Relaxed crystal structures

VTe3 (Cmcm), relaxed in r2SCAN+rVV10:
{"group": "Cmcm", "cell": {"a": 3.548, "b": 13.513, "c": 8.417}, "sites": [["V", "4c", 0, 0.2377, 0.25], ["Te", "4c", 0, 0.5885, 0.25], ["Te", "8f", 0, 0.1486, 0.5643]]}

CrTe5 (P2/m), relaxed in r2SCAN+rVV10:
{"group": "P2/m", "cell": {"a": 5.878, "b": 4.054, "c": 7.363, "beta": 93.38}, "sites": [["Cr", "1a", 0, 0, 0], ["Te", "1f", 0, 0.5, 0.5], ["Te", "2m", 0.2769, 0, 0.3084], ["Te", "2n", 0.2667, 0.5, 0.8703]]}

NpTe3 (Cmcm), relaxed in r2SCAN+rVV10:
{"group": "Cmcm", "cell": {"a": 4.352, "b": 25.942, "c": 4.372}, "sites": [["Np", "4c", 0, 0.1695, 0.25], ["Te", "4c", 0, 0.2956, 0.25], ["Te", "4c", 0, 0.5718, 0.25], ["Te", "4c", 0, 0.9271, 0.25]]}

Sr2Te5 (Cmcm), relaxed in r2SCAN+rVV10:
{"group": "Cmcm", "cell": {"a": 4.392, "b": 47.609, "c": 4.454}, "sites": [["Sr", "4c", 0, 0.0995, 0.25], ["Sr", "4c", 0, 0.3095, 0.25], ["Te", "4c", 0, 0.1717, 0.25], ["Te", "4c", 0, 0.381, 0.25], ["Te", "4c", 0, 0.5397, 0.25], ["Te", "4c", 0, 0.7499, 0.25], ["Te", "4c", 0, 0.9602, 0.25]]}

CrTe2 (P-3m1), relaxed in vdW-DF-cx:
{"group": "P-3m1", "cell": {"a": 3.771, "c": 6.01}, "sites": [["Cr", "1a", 0, 0, 0], ["Te", "2d", "1/3", "2/3", 0.2582]]}
